Relaxed structures: I4/mcm CoSn2(100) on Im-3m Mo(100)

3 cells of CoSn2(100) on 10 of Mo(100), with [010] along [001]; the film is strained by +0.1% and −3.1% in the plane and +1.0% along its normal. The learned potential PET-MAD placed the film on the substrate, for up to three pairs of terminations. DFT then relaxed up to 6 Å on each side of the interface, with the rest of the substrate held and the rest of the film rigid, and the same atoms of each slab alone.

The interface (24 Co, 80 Mo and 48 Sn atoms), relaxed in r2SCAN+rVV10:
152
Lattice="6.2976 0 0 0 15.7441 0 0 0 38.4" pbc="T T F"
Mo 1.584 1.579 7.054
Mo 4.733 1.579 7.054
Mo 1.584 4.728 7.054
Mo 4.733 4.728 7.054
Mo 1.584 7.877 7.054
Mo 4.733 7.877 7.054
Mo 1.584 11.026 7.054
Mo 4.733 11.026 7.054
Mo 1.584 14.175 7.054
Mo 4.733 14.175 7.054
Mo 0.003 0 8.406
Mo 3.152 0 8.406
Mo 0.003 3.149 8.406
Mo 3.152 3.149 8.406
Mo 0.003 6.298 8.406
Mo 3.152 6.298 8.406
Mo 0.003 9.447 8.406
Mo 3.152 9.447 8.406
Mo 0.003 12.595 8.406
Mo 3.152 12.595 8.406
Mo 1.577 1.576 10.066
Mo 4.725 1.576 10.066
Mo 1.577 4.724 10.066
Mo 4.725 4.724 10.066
Mo 1.577 7.873 10.066
Mo 4.725 7.873 10.066
Mo 1.577 11.022 10.066
Mo 4.725 11.022 10.066
Mo 1.577 14.171 10.066
Mo 4.725 14.171 10.066
Mo 0 0 11.599
Mo 3.149 0 11.599
Mo 0 3.149 11.599
Mo 3.149 3.149 11.599
Mo 0 6.298 11.599
Mo 3.149 6.298 11.599
Mo 0 9.447 11.599
Mo 3.149 9.447 11.599
Mo 0 12.595 11.599
Mo 3.149 12.595 11.599
Mo 1.571 1.573 13.22
Mo 4.723 1.572 13.221
Mo 1.573 4.721 13.213
Mo 4.724 4.723 13.204
Mo 1.577 7.874 13.204
Mo 4.727 7.873 13.213
Mo 1.573 11.025 13.214
Mo 4.725 11.024 13.205
Mo 1.571 14.174 13.221
Mo 4.723 14.174 13.222
Mo 3.15 0.002 14.725
Mo 3.142 3.149 14.714
Mo 6.293 3.151 14.736
Mo 0.004 6.302 14.729
Mo 3.153 6.302 14.706
Mo 0.004 9.447 14.727
Mo 3.153 9.448 14.707
Mo 3.142 12.6 14.714
Mo 6.294 12.599 14.736
Mo 6.295 0.003 14.756
Mo 4.748 4.756 16.318
Mo 1.556 7.876 16.321
Mo 4.749 10.998 16.319
Mo 1.545 1.6 16.365
Mo 4.713 1.597 16.369
Mo 1.585 4.73 16.362
Mo 4.719 7.876 16.372
Mo 1.585 11.02 16.364
Mo 1.545 14.151 16.365
Mo 4.713 14.155 16.37
Mo 3.054 0.006 17.732
Mo 3.237 3.211 17.742
Mo 3.131 6.322 17.733
Mo 3.135 9.434 17.731
Mo 3.234 12.543 17.743
Mo 6.199 3.248 17.832
Mo 0.07 6.311 17.846
Mo 0.061 9.438 17.84
Mo 6.203 12.515 17.834
Mo 0.027 0.003 17.891
Sn 1.65 1.919 19.486
Sn 1.658 13.844 19.492
Sn 4.644 4.975 19.584
Sn 1.698 7.887 19.564
Sn 4.648 10.789 19.581
Sn 4.507 0.036 19.948
Co 0.169 3.83 20.828
Co 0.005 6.531 20.85
Co 0.165 11.952 20.825
Co 0.011 9.251 20.855
Co 6.293 14.483 21.14
Co 6.296 1.304 21.151
Sn 2.179 5.256 21.551
Sn 4.232 7.893 21.59
Sn 2.178 10.531 21.554
Sn 4.252 2.671 21.727
Sn 4.246 13.115 21.707
Sn 2.122 0.02 21.934
Sn 1.116 7.893 22.843
Sn 1.143 2.717 22.941
Sn 5.311 5.283 22.868
Sn 5.309 10.506 22.868
Sn 1.139 13.073 22.938
Sn 5.243 0.015 23.064
Co 3.197 6.588 23.837
Co 3.199 9.199 23.843
Co 3.247 3.972 23.86
Co 3.244 11.816 23.852
Co 3.188 1.353 23.977
Co 3.185 14.433 23.979
Sn 1.102 0.024 24.989
Sn 5.322 2.642 24.988
Sn 1.102 5.272 24.989
Sn 5.322 7.89 24.988
Sn 1.102 10.521 24.989
Sn 5.322 13.138 24.988
Sn 4.252 0.023 26.059
Sn 2.172 2.643 26.059
Sn 4.252 5.271 26.059
Sn 2.172 7.891 26.059
Sn 4.252 10.519 26.059
Sn 2.172 13.139 26.059
Co 0.062 1.333 27.085
Co 0.063 3.956 27.086
Co 0.062 6.581 27.085
Co 0.063 9.204 27.086
Co 0.062 11.829 27.085
Co 0.063 14.452 27.086
Sn 2.099 0.022 28.091
Sn 4.325 2.646 28.095
Sn 2.099 5.27 28.091
Sn 4.325 7.894 28.095
Sn 2.099 10.518 28.091
Sn 4.325 13.142 28.095
Sn 5.363 0.022 29.454
Sn 1.06 2.646 29.456
Sn 5.363 5.27 29.454
Sn 1.06 7.894 29.456
Sn 5.363 10.518 29.454
Sn 1.06 13.142 29.456
Co 3.211 1.333 29.99
Co 3.211 3.959 29.989
Co 3.211 6.581 29.99
Co 3.211 9.207 29.989
Co 3.211 11.829 29.99
Co 3.211 14.455 29.989
Sn 1.554 0.02 31.393
Sn 4.874 2.647 31.384
Sn 1.554 5.268 31.393
Sn 4.874 7.895 31.384
Sn 1.554 10.516 31.393
Sn 4.874 13.143 31.384

The strained slab of I4/mcm CoSn2(100) alone (24 Co and 48 Sn atoms), relaxed in r2SCAN+rVV10:
72
Lattice="6.2976 0 0 0 15.7441 0 0 0 25.6" pbc="T T F"
Sn 4.713 0.031 6.9
Sn 1.707 2.656 6.901
Sn 4.712 5.28 6.901
Sn 1.707 7.903 6.901
Sn 4.713 10.528 6.901
Sn 1.708 13.152 6.901
Co 0.061 1.343 8.303
Co 0.061 3.969 8.303
Co 0.061 6.591 8.303
Co 0.061 9.216 8.303
Co 0.062 11.839 8.303
Co 0.062 14.465 8.303
Sn 2.208 0.032 8.867
Sn 4.213 2.655 8.863
Sn 2.207 5.28 8.866
Sn 4.212 7.904 8.864
Sn 2.208 10.528 8.866
Sn 4.213 13.152 8.863
Sn 5.242 0.031 10.213
Sn 1.177 2.656 10.212
Sn 5.241 5.279 10.213
Sn 1.177 7.904 10.212
Sn 5.242 10.527 10.213
Sn 1.178 13.152 10.212
Co 3.208 1.343 11.202
Co 3.209 3.967 11.203
Co 3.208 6.591 11.202
Co 3.21 9.215 11.203
Co 3.209 11.839 11.203
Co 3.21 14.463 11.203
Sn 1.099 0.034 12.268
Sn 5.319 2.651 12.267
Sn 1.099 5.282 12.268
Sn 5.319 7.899 12.267
Sn 1.099 10.53 12.268
Sn 5.319 13.147 12.267
Sn 4.249 0.032 13.338
Sn 2.169 2.653 13.338
Sn 4.249 5.28 13.338
Sn 2.169 7.901 13.338
Sn 4.249 10.529 13.338
Sn 2.169 13.149 13.338
Co 0.059 1.343 14.364
Co 0.06 3.966 14.365
Co 0.059 6.591 14.364
Co 0.06 9.214 14.365
Co 0.059 11.839 14.364
Co 0.06 14.462 14.365
Sn 2.096 0.032 15.37
Sn 4.322 2.656 15.374
Sn 2.096 5.28 15.37
Sn 4.322 7.904 15.374
Sn 2.096 10.528 15.37
Sn 4.322 13.152 15.374
Sn 5.36 0.032 16.733
Sn 1.057 2.656 16.735
Sn 5.36 5.28 16.733
Sn 1.057 7.904 16.735
Sn 5.36 10.528 16.733
Sn 1.057 13.152 16.735
Co 3.208 1.343 17.269
Co 3.208 3.969 17.268
Co 3.208 6.591 17.269
Co 3.208 9.216 17.268
Co 3.208 11.839 17.269
Co 3.208 14.464 17.268
Sn 1.552 0.03 18.672
Sn 4.871 2.656 18.664
Sn 1.552 5.278 18.672
Sn 4.871 7.904 18.664
Sn 1.552 10.526 18.672
Sn 4.871 13.152 18.664
